Relaxed structures from a DFT study of a 4-layer stack of MoS2 in AbA CaC BcB CbC stacking; sites lettered from the bottom, anions in capitals

They can include metastable forms, forms that only their symmetry keeps from distorting, and reference structures, such as a clean host or a free molecule. Many lattices were held, and may come from another functional.

A free-standing sheet (4 Mo and 8 S atoms), relaxed in r2SCAN+rVV10:
12
Lattice="2.7463 -1.5856 0 2.7463 1.5856 0 0 0 37" pbc="T T F"
S 0 0 7.615
Mo 1.831 0 9.174
S 0 0 10.732
S 3.662 0 13.832
Mo 0 0 15.391
S 3.662 0 16.948
S 1.831 0 20.041
Mo 3.662 0 21.599
S 1.831 0 23.158
S 3.662 0 26.278
Mo 1.831 0 27.837
S 3.662 0 29.395

A free-standing sheet (4 Mo and 8 S atoms), relaxed in rev-vdW-DF2:
12
Lattice="2.7394 -1.5816 0 2.7394 1.5816 0 0 0 37" pbc="T T F"
S 0 0 7.68
Mo 1.826 0 9.252
S 0 0 10.823
S 3.653 0 13.841
Mo 0 0 15.414
S 3.653 0 16.985
S 1.826 0 20.002
Mo 3.653 0 21.574
S 1.826 0 23.147
S 3.653 0 26.188
Mo 1.826 0 27.761
S 3.653 0 29.332

A free-standing sheet (4 Mo and 8 S atoms), relaxed in optB86b-vdW:
12
Lattice="2.7376 -1.5805 0 2.7376 1.5805 0 0 0 37" pbc="T T F"
S 0 0 7.65
Mo 1.825 0 9.222
S 0 0 10.794
S 3.65 0 13.831
Mo 0 0 15.404
S 3.65 0 16.976
S 1.825 0 20.012
Mo 3.65 0 21.585
S 1.825 0 23.157
S 3.65 0 26.217
Mo 1.825 0 27.79
S 3.65 0 29.361

A free-standing sheet (4 Mo and 8 S atoms), relaxed in LDA:
12
Lattice="2.7023 -1.5602 0 2.7023 1.5602 0 0 0 37" pbc="T T F"
S 0 0 7.919
Mo 1.802 0 9.476
S 0 0 11.034
S 3.603 0 13.926
Mo 0 0 15.485
S 3.603 0 17.042
S 1.802 0 19.939
Mo 3.603 0 21.497
S 1.802 0 23.056
S 3.603 0 25.983
Mo 1.802 0 27.543
S 3.603 0 29.099
